Relaxed structures from a DFT study of these cases:
- a 2-atom Ag cluster on α-cristobalite SiO2(101) with 4.9 single silanols per nm²
- a single Ag adatom on α-cristobalite SiO2(101) with 4.9 single silanols per nm²
- a 3-atom Ag cluster on α-cristobalite SiO2(101) with 4.9 single silanols per nm²
- a 4-atom Ag cluster on α-cristobalite SiO2(101) with 4.9 single silanols per nm²
- a 5-atom Ag cluster on α-cristobalite SiO2(101) with 4.9 single silanols per nm²
- a 6-atom Ag cluster on α-cristobalite SiO2(101) with 4.9 single silanols per nm²

They can include metastable forms and reference structures, such as a clean host or a free molecule. Learned potentials proposed many of the starting structures, and made any amorphous part.

A slab (Ag5H16O64Si32, net moment 1 μB), relaxed in r2SCAN+rVV10 with the first 40 atoms held:
117
Lattice="12.8567 0 0 -2.0524 12.6918 0 0 0 26.8" pbc="T T F"
H 7.08 2.814 2
H 3.353 5.987 2
H -0.375 9.16 2
H 8.755 12.333 2
H 1.73 0.184 2.474
H 10.859 3.357 2.474
H 7.132 6.53 2.474
H 3.405 9.703 2.474
O 5.86 1.102 3.332
O 2.133 4.275 3.332
O 11.262 7.448 3.332
O 7.535 10.621 3.332
Si 6.589 2.542 3.355
Si 2.862 5.715 3.355
Si -0.866 8.888 3.355
Si 8.264 12.061 3.355
Si 2.254 0.294 3.843
O 9.267 0.518 3.774
Si 11.383 3.467 3.843
O 5.539 3.691 3.774
Si 7.656 6.64 3.843
O 1.812 6.864 3.774
Si 3.929 9.813 3.843
O 10.941 10.037 3.774
O 0 2.816 3.898
O 9.129 5.989 3.898
O 5.402 9.162 3.898
O 1.675 12.335 3.898
Si 5.232 0.017 4.345
O 2.383 1.84 4.29
Si 1.505 3.19 4.345
O 11.512 5.013 4.29
Si 10.634 6.363 4.345
O 7.785 8.186 4.29
Si 6.907 9.536 4.345
O 4.058 11.359 4.29
O 7.806 2.578 4.414
O 4.078 5.75 4.414
O 0.351 8.923 4.414
O 9.48 12.096 4.414
Si 9.101 1.721 4.844
O 10.41 2.668 4.868
Si 5.378 4.893 4.853
O 6.681 5.849 4.864
Si 1.647 8.064 4.858
O 2.954 9.017 4.866
Si 10.777 11.239 4.855
O -0.771 12.188 4.867
O 5.274 0.618 5.844
O 1.561 3.807 5.837
O 10.689 7.005 5.819
O 6.919 10.158 5.838
O 8.847 1.156 6.333
O 5.197 4.318 6.351
O 1.431 7.504 6.359
O 10.552 10.694 6.359
O 0.151 2.081 7.206
O 9.251 5.271 7.173
Si 10.018 6.696 7.245
O 5.463 8.47 7.236
Si 4.629 0.344 7.295
Si 0.915 3.51 7.285
Si 6.265 9.873 7.284
O 1.806 11.612 7.275
O 3.614 1.549 7.638
O -0.127 4.697 7.626
O 8.964 7.872 7.58
O 5.261 11.081 7.671
Si 9.413 1.338 7.834
O 10.87 0.665 7.929
Si 5.689 4.512 7.882
Si 1.911 7.661 7.9
Si 11.04 10.844 7.897
O 7.17 3.905 8.1
O 3.388 7.04 8.082
O -0.341 10.214 8.059
Si 12.378 1.092 8.328
O 9.557 2.888 8.261
Si 8.72 4.267 8.337
O 5.79 6.073 8.287
O 2.012 9.212 8.348
O 5.783 0.351 8.437
O 2.061 3.507 8.431
O 11.164 6.698 8.384
Si 4.921 7.433 8.37
O 7.427 9.841 8.411
Si 1.189 10.603 8.387
O -1.715 12.387 8.375
Si 8.759 8.987 8.732
O 8.397 0.567 8.828
Si 3.406 2.681 8.783
O 4.656 3.708 8.825
Si -0.376 5.829 8.76
O 0.884 6.838 8.841
O 10.02 9.989 8.819
Si 5.092 12.245 8.781
O 12.457 1.962 9.7
O 8.943 5.007 9.778
O 5.053 8.131 9.834
O 1.384 11.373 9.809
O 3.232 1.946 10.23
H 9.831 4.923 10.155
O -0.733 5.106 10.172
H 8.722 7.262 10.178
H 5.93 8.159 10.234
O 8.494 8.204 10.152
H 3.687 1.096 10.29
H -0.416 4.199 10.278
O 5.066 11.624 10.295
H 12.377 1.473 10.549
H 4.52 10.848 10.462
H 0.744 11.214 10.527
Ag 7.31 11.77 11.31
Ag 1.463 0.619 11.831
Ag 9.161 9.914 11.878
Ag 9.727 12.507 12.11
Ag -1.089 10.722 12.243

A slab (Ag5H16O64Si32, net moment 1 μB), relaxed in r2SCAN+rVV10 with the first 40 atoms held:
117
Lattice="12.8567 0 0 -2.0524 12.6918 0 0 0 26.8" pbc="T T F"
H 7.08 2.814 2
H 3.353 5.987 2
H -0.375 9.16 2
H 8.755 12.333 2
H 1.73 0.184 2.474
H 10.859 3.357 2.474
H 7.132 6.53 2.474
H 3.405 9.703 2.474
O 5.86 1.102 3.332
O 2.133 4.275 3.332
O 11.262 7.448 3.332
O 7.535 10.621 3.332
Si 6.589 2.542 3.355
Si 2.862 5.715 3.355
Si -0.866 8.888 3.355
Si 8.264 12.061 3.355
Si 2.254 0.294 3.843
O 9.267 0.518 3.774
Si 11.383 3.467 3.843
O 5.539 3.691 3.774
Si 7.656 6.64 3.843
O 1.812 6.864 3.774
Si 3.929 9.813 3.843
O 10.941 10.037 3.774
O 0 2.816 3.898
O 9.129 5.989 3.898
O 5.402 9.162 3.898
O 1.675 12.335 3.898
Si 5.232 0.017 4.345
O 2.383 1.84 4.29
Si 1.505 3.19 4.345
O 11.512 5.013 4.29
Si 10.634 6.363 4.345
O 7.785 8.186 4.29
Si 6.907 9.536 4.345
O 4.058 11.359 4.29
O 7.806 2.578 4.414
O 4.078 5.75 4.414
O 0.351 8.923 4.414
O 9.48 12.096 4.414
Si 1.648 8.063 4.846
Si 10.782 11.239 4.847
Si 9.103 1.717 4.855
O 10.407 2.672 4.865
Si 5.378 4.892 4.854
O 6.68 5.849 4.865
O 2.952 9.02 4.867
O -0.774 12.196 4.865
O 5.245 0.679 5.819
O 1.528 3.822 5.827
O 10.64 7.007 5.826
O 6.94 10.164 5.834
O 8.903 1.133 6.349
O 1.432 7.469 6.33
O 10.621 10.639 6.339
O 5.19 4.327 6.356
Si 4.606 0.451 7.278
O 0.067 2.211 7.302
Si 0.858 3.62 7.279
O 9.221 5.336 7.27
Si 10 6.754 7.283
O 5.505 8.51 7.276
Si 6.292 9.923 7.29
O 1.787 11.714 7.262
O -0.137 4.854 7.575
O 8.981 7.963 7.643
O 5.277 11.132 7.627
O 3.588 1.644 7.652
Si 1.96 7.673 7.844
Si 9.419 1.331 7.875
Si 5.694 4.534 7.883
Si -1.73 10.895 7.855
O 3.42 7.013 8.027
O 10.884 0.69 8.069
O 7.158 3.897 8.101
O -0.265 10.262 8.121
O 9.543 2.897 8.244
O 2.126 9.249 8.174
O -1.605 12.462 8.186
O 5.816 6.096 8.279
Si 1.289 10.616 8.339
O 5.787 0.46 8.383
Si 12.413 1.109 8.381
O 2.032 3.643 8.395
Si 8.702 4.268 8.382
O 11.169 6.787 8.395
Si 4.939 7.45 8.361
O 7.455 9.929 8.421
O 8.379 0.555 8.847
Si 3.354 2.799 8.772
O 4.645 3.769 8.847
Si -0.353 5.945 8.76
O 0.917 6.946 8.837
Si 8.816 9.126 8.756
O 10.071 10.136 8.82
Si 5.042 12.274 8.754
O 5.115 8.181 9.804
O 12.53 1.663 9.893
O 8.871 4.916 9.862
O 1.538 11.215 9.853
H 2.47 11.257 10.131
H 0.547 1.86 10.248
O 2.999 2.158 10.225
O -0.661 5.18 10.152
O 4.632 11.577 10.171
H 9.754 4.897 10.251
O 8.769 8.491 10.267
H 8.191 7.734 10.419
H 5.079 10.763 10.427
H 4.553 7.882 10.541
H 3.616 1.542 10.626
H 0.018 5.172 10.853
Ag 10.955 8.482 11.296
Ag 0.503 9.611 11.353
Ag 2.709 8.106 12.091
Ag 2.231 5.477 12.208
Ag 0.164 7.162 12.319

A slab (Ag5H16O64Si32, net moment 1 μB), relaxed in r2SCAN+rVV10 with the first 40 atoms held:
117
Lattice="12.8567 0 0 -2.0524 12.6918 0 0 0 26.8" pbc="T T F"
H 7.08 2.814 2
H 3.353 5.987 2
H -0.375 9.16 2
H 8.755 12.333 2
H 1.73 0.184 2.474
H 10.859 3.357 2.474
H 7.132 6.53 2.474
H 3.405 9.703 2.474
O 5.86 1.102 3.332
O 2.133 4.275 3.332
O 11.262 7.448 3.332
O 7.535 10.621 3.332
Si 6.589 2.542 3.355
Si 2.862 5.715 3.355
Si -0.866 8.888 3.355
Si 8.264 12.061 3.355
Si 2.254 0.294 3.843
O 9.267 0.518 3.774
Si 11.383 3.467 3.843
O 5.539 3.691 3.774
Si 7.656 6.64 3.843
O 1.812 6.864 3.774
Si 3.929 9.813 3.843
O 10.941 10.037 3.774
O 0 2.816 3.898
O 9.129 5.989 3.898
O 5.402 9.162 3.898
O 1.675 12.335 3.898
Si 5.232 0.017 4.345
O 2.383 1.84 4.29
Si 1.505 3.19 4.345
O 11.512 5.013 4.29
Si 10.634 6.363 4.345
O 7.785 8.186 4.29
Si 6.907 9.536 4.345
O 4.058 11.359 4.29
O 7.806 2.578 4.414
O 4.078 5.75 4.414
O 0.351 8.923 4.414
O 9.48 12.096 4.414
Si 9.108 1.72 4.847
Si 10.777 11.237 4.846
O 10.408 2.677 4.866
Si 5.376 4.89 4.855
O 6.68 5.845 4.865
Si 1.65 8.065 4.853
O 2.953 9.022 4.865
O -0.775 12.192 4.867
O 5.265 0.64 5.837
O 1.521 3.855 5.817
O 10.656 6.994 5.828
O 6.918 10.178 5.827
O 8.945 1.122 6.34
O 5.171 4.307 6.348
O 10.56 10.646 6.331
O 1.461 7.499 6.355
O 0.119 2.186 7.246
Si 4.623 0.397 7.294
Si 0.882 3.618 7.274
O 9.205 5.376 7.307
Si 9.991 6.788 7.282
O 5.503 8.501 7.267
Si 6.28 9.919 7.284
O 1.784 11.676 7.284
O 3.606 1.605 7.634
O 8.992 8.019 7.578
O 5.258 11.126 7.645
O -0.142 4.806 7.652
Si 11.091 10.847 7.845
Si 9.453 1.373 7.856
Si 5.692 4.499 7.873
Si 1.968 7.699 7.882
O -0.307 10.182 8.021
O 10.921 0.743 8.113
O 7.157 3.855 8.056
O 3.434 7.066 8.091
O 9.576 2.938 8.196
O 5.819 6.064 8.249
O -1.598 12.421 8.183
Si 12.475 1.098 8.331
O 2.087 9.26 8.285
O 5.787 0.402 8.424
O 2.062 3.625 8.38
Si 8.682 4.277 8.383
O 11.17 6.814 8.392
Si 4.977 7.435 8.379
O 7.447 9.951 8.399
Si 1.211 10.615 8.365
O 8.403 0.606 8.821
Si 3.368 2.75 8.757
O 4.654 3.723 8.848
Si -0.371 5.962 8.772
O 0.923 6.928 8.845
Si 8.784 9.109 8.764
O 10.049 10.118 8.837
Si 5.095 12.289 8.757
O -0.137 1.72 9.838
O 1.377 11.341 9.811
O 8.776 4.832 9.895
O 5.141 8.089 9.858
H 0.793 1.744 10.127
O 2.956 2.06 10.176
H 9.636 5.084 10.248
O -0.729 5.323 10.223
O 8.509 8.322 10.15
H 6.02 8.053 10.256
O 5.049 11.646 10.266
H 3.406 1.251 10.441
H 4.495 10.87 10.405
H 0.822 11.027 10.547
H -0.141 4.664 10.6
H 9.107 8.476 10.906
Ag 7.232 11.642 11.302
Ag 11.646 0.17 11.363
Ag -1.004 11.448 12.12
Ag -1.395 8.806 12.154
Ag 9.341 10.409 12.339

A slab (Ag5H16O64Si32, net moment 1 μB), relaxed in r2SCAN+rVV10 with the first 40 atoms held:
117
Lattice="12.8567 0 0 -2.0524 12.6918 0 0 0 26.8" pbc="T T F"
H 7.08 2.814 2
H 3.353 5.987 2
H -0.375 9.16 2
H 8.755 12.333 2
H 1.73 0.184 2.474
H 10.859 3.357 2.474
H 7.132 6.53 2.474
H 3.405 9.703 2.474
O 5.86 1.102 3.332
O 2.133 4.275 3.332
O 11.262 7.448 3.332
O 7.535 10.621 3.332
Si 6.589 2.542 3.355
Si 2.862 5.715 3.355
Si -0.866 8.888 3.355
Si 8.264 12.061 3.355
Si 2.254 0.294 3.843
O 9.267 0.518 3.774
Si 11.383 3.467 3.843
O 5.539 3.691 3.774
Si 7.656 6.64 3.843
O 1.812 6.864 3.774
Si 3.929 9.813 3.843
O 10.941 10.037 3.774
O 0 2.816 3.898
O 9.129 5.989 3.898
O 5.402 9.162 3.898
O 1.675 12.335 3.898
Si 5.232 0.017 4.345
O 2.383 1.84 4.29
Si 1.505 3.19 4.345
O 11.512 5.013 4.29
Si 10.634 6.363 4.345
O 7.785 8.186 4.29
Si 6.907 9.536 4.345
O 4.058 11.359 4.29
O 7.806 2.578 4.414
O 4.078 5.75 4.414
O 0.351 8.923 4.414
O 9.48 12.096 4.414
Si 5.377 4.894 4.846
Si 1.649 8.066 4.849
Si 9.102 1.718 4.854
O 10.406 2.673 4.866
O 6.683 5.844 4.866
O 2.955 9.018 4.866
Si 10.78 11.239 4.856
O -0.773 12.194 4.864
O 5.266 0.658 5.823
O 1.537 3.817 5.833
O 6.943 10.18 5.822
O 10.643 6.952 5.854
O 5.157 4.32 6.336
O 1.432 7.496 6.344
O 8.889 1.147 6.351
O 10.606 10.68 6.362
O 0.056 2.123 7.197
O 5.565 8.441 7.203
O 1.817 11.606 7.204
Si 4.611 0.352 7.258
Si 0.86 3.527 7.264
Si 10.018 6.729 7.326
Si 6.302 9.885 7.271
O 9.218 5.317 7.363
O 3.541 1.51 7.612
O -0.15 4.731 7.628
O 5.247 11.059 7.624
O 9.026 7.949 7.673
Si 9.379 1.311 7.886
Si 5.647 4.49 7.866
Si 1.965 7.668 7.862
Si -1.755 10.874 7.895
O 3.436 7.027 8.01
O 10.857 0.695 8.073
O 7.108 3.834 8.059
O -0.278 10.263 8.112
Si 12.388 1.102 8.349
O 9.49 2.87 8.309
O 5.78 6.04 8.301
Si 4.966 7.439 8.331
O 2.092 9.219 8.289
O -1.647 12.439 8.299
O 5.768 0.385 8.386
O 2.004 3.49 8.409
Si 8.628 4.23 8.406
O 11.193 6.703 8.442
O 7.465 9.921 8.39
Si 1.272 10.606 8.367
Si 3.345 2.654 8.738
O 8.352 0.498 8.834
O 4.6 3.666 8.781
Si -0.323 5.862 8.775
O 0.938 6.871 8.823
Si 8.796 9.095 8.807
Si 5.024 12.197 8.758
O 10.07 10.088 8.851
O 5.18 8.263 9.715
O 12.54 1.852 9.793
O 1.499 11.331 9.813
O 8.642 4.826 9.934
O 3.135 1.953 10.203
O -0.468 5.163 10.239
H 2.389 11.243 10.185
O 4.659 11.5 10.182
H 3.399 1.025 10.282
H 0.508 1.714 10.271
H -0.452 4.197 10.266
H 9.428 5.279 10.258
O 8.62 8.444 10.276
H 5.055 10.641 10.371
H 4.678 7.979 10.512
H 7.734 8.167 10.532
Ag 6.625 5.063 11.4
Ag 2.122 5.827 11.381
Ag 4.155 3.974 11.616
Ag 2.718 8.36 12.084
Ag 4.593 6.496 12.328

A slab (Ag5H16O64Si32, net moment 1 μB), relaxed in r2SCAN+rVV10 with the first 40 atoms held:
117
Lattice="12.8567 0 0 -2.0524 12.6918 0 0 0 26.8" pbc="T T F"
H 7.08 2.814 2
H 3.353 5.987 2
H -0.375 9.16 2
H 8.755 12.333 2
H 1.73 0.184 2.474
H 10.859 3.357 2.474
H 7.132 6.53 2.474
H 3.405 9.703 2.474
O 5.86 1.102 3.332
O 2.133 4.275 3.332
O 11.262 7.448 3.332
O 7.535 10.621 3.332
Si 6.589 2.542 3.355
Si 2.862 5.715 3.355
Si -0.866 8.888 3.355
Si 8.264 12.061 3.355
Si 2.254 0.294 3.843
O 9.267 0.518 3.774
Si 11.383 3.467 3.843
O 5.539 3.691 3.774
Si 7.656 6.64 3.843
O 1.812 6.864 3.774
Si 3.929 9.813 3.843
O 10.941 10.037 3.774
O 0 2.816 3.898
O 9.129 5.989 3.898
O 5.402 9.162 3.898
O 1.675 12.335 3.898
Si 5.232 0.017 4.345
O 2.383 1.84 4.29
Si 1.505 3.19 4.345
O 11.512 5.013 4.29
Si 10.634 6.363 4.345
O 7.785 8.186 4.29
Si 6.907 9.536 4.345
O 4.058 11.359 4.29
O 7.806 2.578 4.414
O 4.078 5.75 4.414
O 0.351 8.923 4.414
O 9.48 12.096 4.414
Si 9.104 1.72 4.847
O 10.408 2.672 4.866
Si 5.379 4.893 4.855
O 6.681 5.849 4.864
Si 1.649 8.063 4.852
O 2.951 9.022 4.866
Si 10.777 11.237 4.853
O -0.773 12.19 4.867
O 5.248 0.631 5.845
O 1.53 3.813 5.833
O 10.654 7.008 5.824
O 6.945 10.182 5.82
O 8.88 1.141 6.335
O 1.453 7.48 6.346
O 10.571 10.659 6.348
O 5.199 4.333 6.359
O 9.236 5.319 7.24
O 5.474 8.49 7.192
Si 6.26 9.904 7.246
Si 4.571 0.405 7.29
O 0.065 2.164 7.26
Si 0.872 3.57 7.285
Si 9.998 6.748 7.272
O 1.692 11.699 7.265
O 3.599 1.635 7.648
O -0.137 4.789 7.613
O 8.962 7.939 7.62
O 5.224 11.102 7.575
Si 9.39 1.338 7.857
Si 5.691 4.541 7.891
Si 1.936 7.689 7.878
Si 11.035 10.858 7.887
O 10.846 0.674 8.041
O 7.161 3.921 8.12
O 3.412 7.086 8.111
O -0.356 10.216 8.123
O 2.048 9.264 8.236
O 9.535 2.894 8.253
O 5.807 6.109 8.279
O -1.687 12.423 8.267
O 5.709 0.317 8.448
Si 12.373 1.108 8.362
O 2.03 3.578 8.414
Si 8.711 4.279 8.377
O 11.163 6.777 8.393
Si 4.955 7.475 8.354
O 7.398 9.921 8.392
Si 1.182 10.616 8.355
Si 5.038 12.218 8.729
O 8.314 0.574 8.801
Si 3.378 2.765 8.803
O 4.643 3.77 8.841
Si -0.375 5.911 8.758
O 0.897 6.912 8.841
Si 8.721 9.066 8.763
O 9.988 10.07 8.835
O -0.273 1.867 9.781
O 8.935 4.954 9.841
O 5.15 8.229 9.791
O 1.341 11.243 9.864
H 2.137 11.745 10.08
H 9.825 4.879 10.212
O -0.731 5.205 10.179
H 6.032 8.169 10.185
O 8.361 8.362 10.183
H 4.866 10.509 10.18
O 4.938 11.475 10.189
O 3.253 2.094 10.267
H -0.291 4.377 10.4
H 8.782 7.522 10.396
H 12.473 1.343 10.599
H 2.392 1.779 10.569
Ag -0.5 11.829 11.269
Ag 7.092 12.006 11.34
Ag 9.713 11.699 11.548
Ag 10.519 1.014 12.861
Ag 0.376 0.807 12.964

A slab (Ag5H16O64Si32, net moment 1 μB), relaxed in r2SCAN+rVV10 with the first 40 atoms held:
117
Lattice="12.8567 0 0 -2.0524 12.6918 0 0 0 26.8" pbc="T T F"
H 7.08 2.814 2
H 3.353 5.987 2
H -0.375 9.16 2
H 8.755 12.333 2
H 1.73 0.184 2.474
H 10.859 3.357 2.474
H 7.132 6.53 2.474
H 3.405 9.703 2.474
O 5.86 1.102 3.332
O 2.133 4.275 3.332
O 11.262 7.448 3.332
O 7.535 10.621 3.332
Si 6.589 2.542 3.355
Si 2.862 5.715 3.355
Si -0.866 8.888 3.355
Si 8.264 12.061 3.355
Si 2.254 0.294 3.843
O 9.267 0.518 3.774
Si 11.383 3.467 3.843
O 5.539 3.691 3.774
Si 7.656 6.64 3.843
O 1.812 6.864 3.774
Si 3.929 9.813 3.843
O 10.941 10.037 3.774
O 0 2.816 3.898
O 9.129 5.989 3.898
O 5.402 9.162 3.898
O 1.675 12.335 3.898
Si 5.232 0.017 4.345
O 2.383 1.84 4.29
Si 1.505 3.19 4.345
O 11.512 5.013 4.29
Si 10.634 6.363 4.345
O 7.785 8.186 4.29
Si 6.907 9.536 4.345
O 4.058 11.359 4.29
O 7.806 2.578 4.414
O 4.078 5.75 4.414
O 0.351 8.923 4.414
O 9.48 12.096 4.414
Si 9.102 1.718 4.845
Si 10.777 11.239 4.848
O 10.409 2.669 4.867
Si 5.377 4.891 4.853
O 6.681 5.846 4.866
Si 1.65 8.066 4.859
O 2.953 9.022 4.866
O -0.772 12.19 4.867
O 5.294 0.643 5.83
O 1.547 3.798 5.841
O 10.642 6.995 5.832
O 6.933 10.18 5.823
O 8.873 1.124 6.328
O 5.178 4.312 6.347
O 10.556 10.672 6.342
O 1.461 7.527 6.373
O 5.538 8.465 7.236
Si 4.647 0.378 7.274
O 0.122 2.147 7.306
Si 0.921 3.553 7.306
O 9.287 5.297 7.301
Si 10.029 6.734 7.304
Si 6.303 9.89 7.275
O 1.792 11.662 7.251
O 3.624 1.577 7.61
O -0.085 4.765 7.645
O 5.254 11.07 7.644
O 8.985 7.909 7.676
Si 9.434 1.312 7.831
Si 5.719 4.496 7.864
Si 1.965 7.697 7.907
Si 11.081 10.851 7.86
O 10.893 0.636 7.961
O 7.183 3.846 8.024
O -0.302 10.204 8
O 3.445 7.085 8.088
O 9.578 2.863 8.233
O 5.83 6.055 8.266
Si 1.213 10.622 8.348
O -1.629 12.404 8.287
O 5.792 0.357 8.418
Si 12.399 1.069 8.364
O 2.096 3.546 8.424
Si 8.714 4.226 8.38
O 11.226 6.77 8.389
Si 4.994 7.431 8.367
O 2.065 9.256 8.352
O 7.472 9.922 8.386
O 8.406 0.539 8.821
Si 3.434 2.7 8.757
O 4.686 3.715 8.838
Si -0.329 5.896 8.783
Si 8.79 9.064 8.796
O 10.062 10.063 8.829
Si 5.091 12.23 8.757
O 0.946 6.892 8.866
O 12.497 1.789 9.822
O 5.163 8.119 9.832
O 1.348 11.305 9.839
O 8.775 4.807 9.884
H 1.373 12.272 9.913
O 3.289 1.826 10.126
H 9.611 5.128 10.238
O -0.652 5.184 10.205
H 6.037 8.065 10.239
O 8.54 8.337 10.219
H -0.418 4.254 10.296
O 5.026 11.582 10.26
H 4.624 10.711 10.357
H 12.285 1.217 10.579
H 3.198 2.267 10.973
H 8.653 8.874 11.023
Ag 7.272 11.672 11.205
Ag -0.4 10.798 11.427
Ag 9.884 11.482 11.557
Ag 10.881 9.529 13.124
Ag 8.202 10.121 13.175

A slab (Ag5H16O64Si32, net moment 1 μB), relaxed in r2SCAN+rVV10 with the first 40 atoms held:
117
Lattice="12.8567 0 0 -2.0524 12.6918 0 0 0 26.8" pbc="T T F"
H 7.08 2.814 2
H 3.353 5.987 2
H -0.375 9.16 2
H 8.755 12.333 2
H 1.73 0.184 2.474
H 10.859 3.357 2.474
H 7.132 6.53 2.474
H 3.405 9.703 2.474
O 5.86 1.102 3.332
O 2.133 4.275 3.332
O 11.262 7.448 3.332
O 7.535 10.621 3.332
Si 6.589 2.542 3.355
Si 2.862 5.715 3.355
Si -0.866 8.888 3.355
Si 8.264 12.061 3.355
Si 2.254 0.294 3.843
O 9.267 0.518 3.774
Si 11.383 3.467 3.843
O 5.539 3.691 3.774
Si 7.656 6.64 3.843
O 1.812 6.864 3.774
Si 3.929 9.813 3.843
O 10.941 10.037 3.774
O 0 2.816 3.898
O 9.129 5.989 3.898
O 5.402 9.162 3.898
O 1.675 12.335 3.898
Si 5.232 0.017 4.345
O 2.383 1.84 4.29
Si 1.505 3.19 4.345
O 11.512 5.013 4.29
Si 10.634 6.363 4.345
O 7.785 8.186 4.29
Si 6.907 9.536 4.345
O 4.058 11.359 4.29
O 7.806 2.578 4.414
O 4.078 5.75 4.414
O 0.351 8.923 4.414
O 9.48 12.096 4.414
Si 9.101 1.722 4.842
O 10.41 2.668 4.865
Si 5.379 4.894 4.852
O 6.68 5.849 4.861
Si 1.648 8.065 4.858
O 2.953 9.017 4.863
Si 10.778 11.24 4.854
O -0.772 12.188 4.863
O 5.278 0.614 5.844
O 1.564 3.803 5.838
O 10.684 7.004 5.818
O 6.916 10.155 5.838
O 8.839 1.16 6.329
O 5.202 4.321 6.35
O 1.434 7.507 6.359
O 10.554 10.699 6.359
O 0.14 2.083 7.197
O 9.246 5.273 7.172
Si 10.014 6.697 7.244
O 5.459 8.469 7.238
Si 4.63 0.337 7.291
Si 0.912 3.505 7.281
Si 6.262 9.872 7.283
O 1.807 11.606 7.267
O 3.617 1.545 7.628
O -0.122 4.697 7.621
O 8.965 7.874 7.582
O 5.26 11.08 7.669
Si 9.401 1.341 7.83
O 10.857 0.669 7.921
Si 5.684 4.514 7.884
Si 1.903 7.664 7.904
Si 11.034 10.853 7.898
O 7.165 3.916 8.113
O 3.381 7.049 8.093
O -0.347 10.231 8.065
Si 12.362 1.099 8.319
O 9.545 2.89 8.259
Si 8.717 4.273 8.341
O 5.774 6.074 8.293
O 5.777 0.342 8.439
O 2.053 3.486 8.433
O 11.164 6.696 8.377
Si 4.915 7.439 8.375
O 1.997 9.212 8.353
O 7.424 9.839 8.408
Si 1.186 10.609 8.389
O -1.73 12.396 8.375
Si 8.757 8.989 8.733
O 8.384 0.571 8.823
Si 3.405 2.671 8.774
O 4.648 3.703 8.818
Si -0.381 5.824 8.756
O 0.878 6.834 8.84
O 10.013 9.994 8.814
Si 5.088 12.24 8.782
O 12.433 1.98 9.686
O 8.952 5.01 9.78
O 5.055 8.138 9.837
O 1.392 11.383 9.805
H 9.85 4.942 10.139
O 3.243 1.924 10.221
H -0.456 4.172 10.244
O -0.744 5.092 10.161
H 8.721 7.269 10.182
H 5.936 8.172 10.225
O 8.494 8.21 10.153
H 3.759 1.109 10.281
O 5.068 11.62 10.294
H 12.325 1.493 10.537
H 4.545 10.828 10.456
H 0.734 11.254 10.516
Ag 7.318 11.791 11.331
Ag 1.473 0.651 11.683
Ag 9.173 9.939 11.898
Ag 9.75 12.537 12.097
Ag -1.065 10.763 12.195

A slab (Ag5H16O64Si32, net moment 1 μB), relaxed in r2SCAN+rVV10 with the first 40 atoms held:
117
Lattice="12.8567 0 0 -2.0524 12.6918 0 0 0 26.8" pbc="T T F"
H 7.08 2.814 2
H 3.353 5.987 2
H -0.375 9.16 2
H 8.755 12.333 2
H 1.73 0.184 2.474
H 10.859 3.357 2.474
H 7.132 6.53 2.474
H 3.405 9.703 2.474
O 5.86 1.102 3.332
O 2.133 4.275 3.332
O 11.262 7.448 3.332
O 7.535 10.621 3.332
Si 6.589 2.542 3.355
Si 2.862 5.715 3.355
Si -0.866 8.888 3.355
Si 8.264 12.061 3.355
Si 2.254 0.294 3.843
O 9.267 0.518 3.774
Si 11.383 3.467 3.843
O 5.539 3.691 3.774
Si 7.656 6.64 3.843
O 1.812 6.864 3.774
Si 3.929 9.813 3.843
O 10.941 10.037 3.774
O 0 2.816 3.898
O 9.129 5.989 3.898
O 5.402 9.162 3.898
O 1.675 12.335 3.898
Si 5.232 0.017 4.345
O 2.383 1.84 4.29
Si 1.505 3.19 4.345
O 11.512 5.013 4.29
Si 10.634 6.363 4.345
O 7.785 8.186 4.29
Si 6.907 9.536 4.345
O 4.058 11.359 4.29
O 7.806 2.578 4.414
O 4.078 5.75 4.414
O 0.351 8.923 4.414
O 9.48 12.096 4.414
Si 10.778 11.24 4.845
Si 9.107 1.72 4.855
O 10.408 2.676 4.864
Si 5.376 4.89 4.853
O 6.678 5.848 4.866
Si 1.648 8.064 4.855
O 2.954 9.017 4.866
O -0.774 12.191 4.866
O 5.263 0.644 5.831
O 1.524 3.834 5.825
O 10.671 7.008 5.821
O 6.926 10.144 5.847
O 5.178 4.306 6.346
O 10.548 10.658 6.33
O 8.929 1.158 6.358
O 1.442 7.495 6.353
O 0.101 2.148 7.242
O 9.203 5.314 7.192
Si 9.987 6.729 7.247
O 1.749 11.669 7.235
Si 4.601 0.387 7.279
Si 0.87 3.574 7.273
O 5.421 8.518 7.267
Si 6.248 9.915 7.292
O 3.586 1.6 7.611
O -0.161 4.768 7.625
O 8.95 7.926 7.578
O 5.278 11.147 7.648
Si 11.063 10.858 7.849
Si 9.416 1.365 7.892
Si 5.659 4.508 7.879
Si 1.903 7.69 7.894
O -0.338 10.192 8.026
O 10.887 0.746 8.125
O 7.139 3.911 8.107
O 3.367 7.045 8.128
O 5.765 6.082 8.244
O -1.647 12.413 8.245
O 9.531 2.932 8.281
O 2.034 9.253 8.286
Si 1.186 10.631 8.348
O 5.754 0.392 8.412
Si 12.437 1.105 8.378
O 2.037 3.595 8.393
Si 8.681 4.299 8.353
O 11.125 6.747 8.393
Si 4.907 7.439 8.359
O 7.381 9.824 8.454
Si 8.77 9.043 8.731
O 8.366 0.592 8.839
Si 3.351 2.722 8.758
O 4.624 3.722 8.838
Si -0.407 5.895 8.766
O 0.857 6.901 8.84
O 9.988 10.098 8.796
Si 5.052 12.276 8.803
O 1.378 11.427 9.749
O -0.191 1.769 9.845
O 8.874 5.05 9.791
O 5.075 8.069 9.867
H 5.849 8.612 10.059
H 0.704 1.703 10.206
O 2.997 2.011 10.176
H 9.754 4.985 10.187
O -0.768 5.195 10.188
H 8.6 7.346 10.198
O 8.693 8.31 10.197
O 4.932 11.603 10.266
H 3.405 1.159 10.369
H -0.33 4.367 10.416
H 1.19 10.954 10.584
H 4.071 11.298 10.582
Ag 3.263 8.627 11.336
Ag 10.87 8.88 11.307
Ag 0.62 8.537 11.629
Ag -0.598 10.732 12.632
Ag 2.107 10.443 12.887
